Relaxed structures: Cu2Cr3SbSe8

One point defect at a time was put into Cu2Cr3SbSe8: Cr-on-Cu antisite; H interstitial; O interstitial. The perfect cell has 28 atoms. Its lattice was held, and the atoms relaxed.

Cu2Cr3SbSe8 (R-3m), spin-polarized, relaxed in PBEsol:
{"group": "R-3m", "cell": {"a": 7.275, "c": 18.562}, "sites": [["Cr", "9d", 0, 0.5, 0.5], ["Cu", "6c", 0, 0, 0.3692], ["Sb", "3a", 0, 0, 0], ["Se", "6c", 0, 0, 0.2413], ["Se", "18h", 0.0053, 0.5027, 0.7599]]}

A neutral Cr-on-Cu antisite in Cu2Cr3SbSe8 (R-3m), 28-atom cell, spin-polarized, relaxed in PBEsol:
28
Lattice="-7.2753 0 0 -3.6376 -6.3006 0 3.6376 -2.1002 12.3745" pbc="T T T"
Sb -3.638 -6.301 0.015
Cu -3.638 -2.1 0.663
Se -7.275 -4.2 1.701
Se -3.638 -4.229 1.728
Se -5.481 -1.036 1.728
Se -1.794 -1.036 1.728
Cr -9.085 -5.245 3.065
Cr -5.466 -5.245 3.065
Cr -7.275 -2.111 3.065
Se -7.275 -6.283 4.438
Se -5.472 -3.159 4.438
Se -1.804 -3.159 4.438
Se -3.638 -6.301 4.454
Cu -3.638 -2.1 5.541
Sb -7.275 -4.2 6.098
Cr -3.638 -6.301 6.861
Se -5.489 -5.232 7.945
Se -1.786 -5.232 7.945
Se -3.638 -2.1 7.914
Se 0 -2.138 7.945
Cr -7.275 -6.322 9.31
Cr -5.438 -3.14 9.31
Cr -1.837 -3.14 9.31
Se -5.485 -7.367 10.658
Se -1.79 -7.367 10.658
Se -3.638 -4.167 10.658
Se 0 -4.2 10.666
Cu -3.638 -6.301 11.709

A neutral H interstitial in Cu2Cr3SbSe8 (R-3m), 28-atom cell, spin-polarized, relaxed in PBEsol:
29
Lattice="-7.2753 0 0 -3.6376 -6.3006 0 3.6376 -2.1002 12.3745" pbc="T T T"
Cu -3.664 -2.149 0.613
Se -7.281 -4.288 1.614
Se -3.655 -4.283 1.675
Se -5.509 -1.076 1.674
Se -1.794 -1.097 1.657
Cr -7.295 -2.235 2.923
Cr -9.079 -5.282 3.01
Cr -5.496 -5.324 2.996
Se -7.292 -6.318 4.389
Se -5.493 -3.229 4.377
Se -1.792 -3.194 4.372
Se -3.619 -6.123 4.573
H 0.35 -1.347 4.584
Cu -3.651 -2.147 5.468
Sb -7.3 -4.247 6.124
Cu -3.657 -6.282 6.966
Se -3.651 -2.117 7.842
Se -5.526 -5.234 7.895
Se -1.784 -5.238 7.901
Se -0.013 -2.162 7.858
Cr -7.289 -6.317 9.243
Cr -5.476 -3.159 9.233
Cr -1.825 -3.158 9.232
Se -5.498 -7.383 10.592
Se -1.799 -7.386 10.594
Se -3.65 -4.182 10.578
Se -0.014 -4.213 10.624
Cu -3.647 -6.314 11.611
Sb -3.645 -2.125 12.306

A neutral O interstitial in Cu2Cr3SbSe8 (R-3m), 28-atom cell, spin-polarized, relaxed in PBEsol:
29
Lattice="-7.2753 0 0 -3.6376 -6.3006 0 3.6376 -2.1002 12.3745" pbc="T T T"
Sb -7.275 -0.119 0.001
Cu -3.638 -2.239 0.646
Se -3.638 -4.36 1.706
Se -7.275 -4.341 1.682
Se -5.481 -1.184 1.701
Se -1.794 -1.184 1.701
Cr -9.105 -5.405 3.032
Cr -5.446 -5.405 3.032
Cr -7.275 -2.245 3.056
Se -7.275 -6.449 4.393
Se -3.638 -6.418 4.439
Se -5.456 -3.339 4.366
Se -1.819 -3.339 4.366
Cu -3.638 -2.267 5.505
Sb -7.275 -4.326 6.036
O 0 -2.367 6.561
Cu -3.638 -6.054 6.794
Se -5.541 -5.163 7.884
Se -1.734 -5.163 7.884
Se -3.638 -2.121 7.887
Se 0 -1.891 8.287
Cr -7.275 -6.313 9.275
Cr -5.437 -3.156 9.333
Cr -1.839 -3.156 9.333
Se -3.638 -4.258 10.616
Se -5.517 -7.376 10.671
Se -1.758 -7.376 10.671
Se 0 -4.233 10.672
Cu -3.638 -6.36 11.71
